Relaxed surfaces of MgZn2S3 (Cmc21)

Miller indices refer to the conventional cell with roughly a = 11.7 Å, b = 6.8 Å, c = 6.4 Å. A slab's termination, or an adsorbate's site, needn't be the most stable one. Unless it was free, the lattice is the bulk crystal's, which may come from another functional.

A (110) slab (6 Mg, 18 S and 12 Zn atoms), relaxed in r2SCAN+rVV10 with the first 19 atoms held:
36
Lattice="6.2968 0 0 0 6.6989 0 0 0 29.9275" pbc="T T F"
S 0.808 3.826 11.099
Zn 3.141 3.882 11.097
Mg 0.004 6.128 11.12
S 3.86 6.102 11.164
S 3.956 2.75 12.962
Zn 6.289 2.777 13.012
S 0.808 0.597 13.103
Zn 3.141 0.571 13.053
S 0.712 3.945 14.9
Mg 3.152 3.919 14.945
S 3.956 6.221 14.965
Zn 6.289 6.164 14.968
S 0.808 0.476 16.901
Zn 3.141 0.533 16.898
Mg 0.004 2.778 16.921
S 3.86 2.752 16.966
S 3.956 6.1 18.763
Zn 6.289 6.126 18.813
Zn 3.141 3.92 18.854
S 3.915 6.171 7.063
S 0.773 3.848 7.187
Zn 6.035 5.784 7.645
Zn 2.915 4.272 7.677
S 0.716 0.58 9.094
Mg 3.173 0.567 9.088
Zn 0.022 2.825 9.11
S 3.964 2.873 9.162
S 0.806 3.934 18.919
S 0.713 0.571 20.712
Mg 3.17 0.567 20.806
Zn 0.037 2.815 20.842
S 3.975 2.875 20.768
Zn 2.897 4.228 22.276
Mg 6.078 5.797 22.392
S 0.796 3.698 22.823
S 3.798 6.184 22.874
